Relaxed structures: In0.5Ga0.5As/GaAs0.5625Sb0.4375 on InP(001)

Each layer is strained to the substrate's lattice, and an alloy is one quasirandom cell.

A superlattice of the two layers (As39Ga36In12Sb9), relaxed in r2SCAN:
96
Lattice="8.3226 0 0 0 8.3226 0 0 0 35.0035" pbc="T T T"
Ga -0.001 4.168 0.61
In 8.294 8.312 0.63
Ga 4.186 0.065 0.654
Ga 4.156 4.102 0.669
As 2.066 4.146 1.982
As 6.249 4.225 2.025
As 2.182 0.022 2.059
As 6.136 8.253 2.148
Ga 6.195 6.198 3.533
In 2.106 2.114 3.621
In 6.223 2.119 3.613
In 2.116 6.216 3.577
As 8.201 6.243 4.965
As 0.001 2.074 5.145
As 4.275 6.139 5.09
As 4.167 2.192 5.232
Ga 4.205 4.209 6.629
In 8.285 4.213 6.626
In 4.2 8.286 6.63
In 8.273 8.266 6.637
As 2.189 4.275 8.042
As 6.137 4.171 8.158
As 2.079 8.212 8.158
As 6.234 0.005 8.275
In 2.116 2.118 9.564
Ga 6.2 2.122 9.584
Ga 2.121 6.205 9.558
Ga 6.207 6.216 9.569
As -0.001 6.138 10.87
As 8.214 2.192 10.98
As 4.168 6.242 10.987
As 4.266 2.079 11.102
Ga 4.202 4.202 12.405
Ga 8.275 4.205 12.385
Ga 4.203 8.279 12.426
In 8.292 8.289 12.386
As 2.076 4.172 13.673
As 6.24 4.278 13.842
As 2.177 8.318 13.802
As 6.157 8.204 13.924
In 2.116 2.133 15.3
In 6.212 2.1 15.333
In 2.091 6.194 15.326
Ga 6.226 6.22 15.388
As 8.247 6.219 16.828
As 0.016 2.102 16.853
As 4.151 2.11 16.941
As 4.231 6.202 16.862
Ga 0.059 0.008 18.156
Ga 8.305 4.15 18.247
Ga 4.094 8.299 18.208
Ga 4.181 4.176 18.31
As 2.06 4.167 19.619
As 2.058 8.314 19.599
Sb 6.26 0.002 19.689
As 6.267 4.143 19.701
Ga 2.071 2.084 21.004
Ga 2.011 6.239 20.974
Ga 6.346 6.143 21.132
Ga 6.249 2.16 21.18
As 0.059 2.094 22.474
As 4.101 2.099 22.475
As 0.072 6.226 22.491
Sb 4.123 6.23 22.533
Ga 0.093 0.008 23.851
Ga 0.109 4.152 23.87
Ga 4.06 0.124 23.958
Ga 4.044 4.043 23.979
As 2.041 0.035 25.375
Sb 6.273 0.042 25.389
As 2.041 4.123 25.384
Sb 6.271 4.121 25.395
Ga 2.072 6.23 26.707
Ga 1.984 2.092 26.816
Ga 6.24 6.247 26.905
Ga 6.368 2.077 27.02
As 0.075 2.098 28.389
Sb 4.117 2.082 28.38
Sb 0.058 6.233 28.385
Sb 4.096 6.234 28.383
Ga 0.119 0.113 29.829
Ga 4.027 0.003 29.944
Ga 0.039 4.057 29.898
Ga 4.135 4.15 29.974
Sb 6.273 0.027 31.311
As 2.067 4.12 31.346
As 6.263 4.113 31.284
As 2.032 0.04 31.384
Ga 6.351 6.123 32.699
Ga 1.982 6.219 32.672
Ga 2.087 2.105 32.819
Ga 6.228 2.178 32.824
As 0.009 6.138 34.133
Sb 4.161 6.23 34.147
As 4.172 2.1 34.235
As 8.308 2.181 34.169
